Relaxed crystal structures

PtSbSe (P213), relaxed in r2SCAN:
{"group": "P2_13", "cell": {"a": 6.39}, "sites": [["Pt", "4a", 0.0002, 0.0002, 0.0002], ["Sb", "4a", 0.6233, 0.6233, 0.6233], ["Se", "4a", 0.3815, 0.3815, 0.3815]]}

IrSb (P63/mmc), relaxed in r2SCAN:
{"group": "P6_3/mmc", "cell": {"a": 4.029, "c": 5.559}, "sites": [["Ir", "2a", 0, 0, 0], ["Sb", "2c", "1/3", "2/3", 0.25]]}

YPd2Sb (Fm-3m), relaxed in r2SCAN:
{"group": "Fm-3m", "cell": {"a": 6.773}, "sites": [["Y", "4a", 0, 0, 0], ["Sb", "4b", 0.5, 0.5, 0.5], ["Pd", "8c", 0.25, 0.25, 0.25]]}

RhSb (P63/mmc), relaxed in r2SCAN:
{"group": "P6_3/mmc", "cell": {"a": 3.982, "c": 5.583}, "sites": [["Rh", "2a", 0, 0, 0], ["Sb", "2c", "1/3", "2/3", 0.25]]}

Rh2BiSb (P-6m2), relaxed in r2SCAN:
{"group": "P-6m2", "cell": {"a": 4.049, "c": 5.659}, "sites": [["Rh", "2g", 0, 0, 0.2423], ["Sb", "1c", "1/3", "2/3", 0], ["Bi", "1f", "2/3", "1/3", 0.5]]}

RhPtPbSb (P3m1), relaxed in r2SCAN:
{"group": "P3m1", "cell": {"a": 4.118, "c": 5.604}, "sites": [["Rh", "1a", 0, 0, 0.238], ["Pt", "1a", 0, 0, 0.7539], ["Sb", "1b", "1/3", "2/3", 0.0073], ["Pb", "1c", "2/3", "1/3", 0.4913]]}

Rh3PtPbSb3 (P3m1), relaxed in PBEsol:
{"group": "P3m1", "cell": {"a": 4.026, "c": 11.125}, "sites": [["Pb", "1c", "2/3", "1/3", 0], ["Pt", "1a", 0, 0, 0.1357], ["Sb", "1b", "1/3", "2/3", 0.2629], ["Rh", "1a", 0, 0, 0.3825], ["Sb", "1c", "2/3", "1/3", 0.5064], ["Rh", "1a", 0, 0, 0.6278], ["Sb", "1b", "1/3", "2/3", 0.752], ["Rh", "1a", 0, 0, 0.8726]]}

Pd2Bi2Sb (R3m), relaxed in r2SCAN:
{"group": "R3m", "cell": {"a": 4.033, "c": 26.328}, "sites": [["Sb", "3a", 0, 0, 0.3333], ["Pd", "3a", 0, 0, 0.0527], ["Pd", "3a", 0, 0, 0.9453], ["Bi", "3a", 0, 0, 0.7783], ["Bi", "3a", 0, 0, 0.5534]]}

RhPdPbSb (P3m1), relaxed in PBEsol:
{"group": "P3m1", "cell": {"a": 4.076, "c": 5.585}, "sites": [["Rh", "1a", 0, 0, 0.238], ["Pd", "1a", 0, 0, 0.7544], ["Sb", "1b", "1/3", "2/3", 0.0131], ["Pb", "1c", "2/3", "1/3", 0.4927]]}

RhIrBiSb (P3m1), relaxed in PBEsol:
{"group": "P3m1", "cell": {"a": 4.06, "c": 5.601}, "sites": [["Rh", "1a", 0, 0, 0.242], ["Ir", "1a", 0, 0, 0.7562], ["Sb", "1b", "1/3", "2/3", -0.005], ["Bi", "1c", "2/3", "1/3", 0.4957]]}

Rh3PtPbSb3 (P3m1), relaxed in r2SCAN:
{"group": "P3m1", "cell": {"a": 4.045, "c": 11.217}, "sites": [["Pb", "1c", "2/3", "1/3", 0], ["Pt", "1a", 0, 0, 0.1357], ["Sb", "1b", "1/3", "2/3", 0.2626], ["Rh", "1a", 0, 0, 0.3819], ["Sb", "1c", "2/3", "1/3", 0.5061], ["Rh", "1a", 0, 0, 0.6274], ["Sb", "1b", "1/3", "2/3", 0.7517], ["Rh", "1a", 0, 0, 0.8722]]}
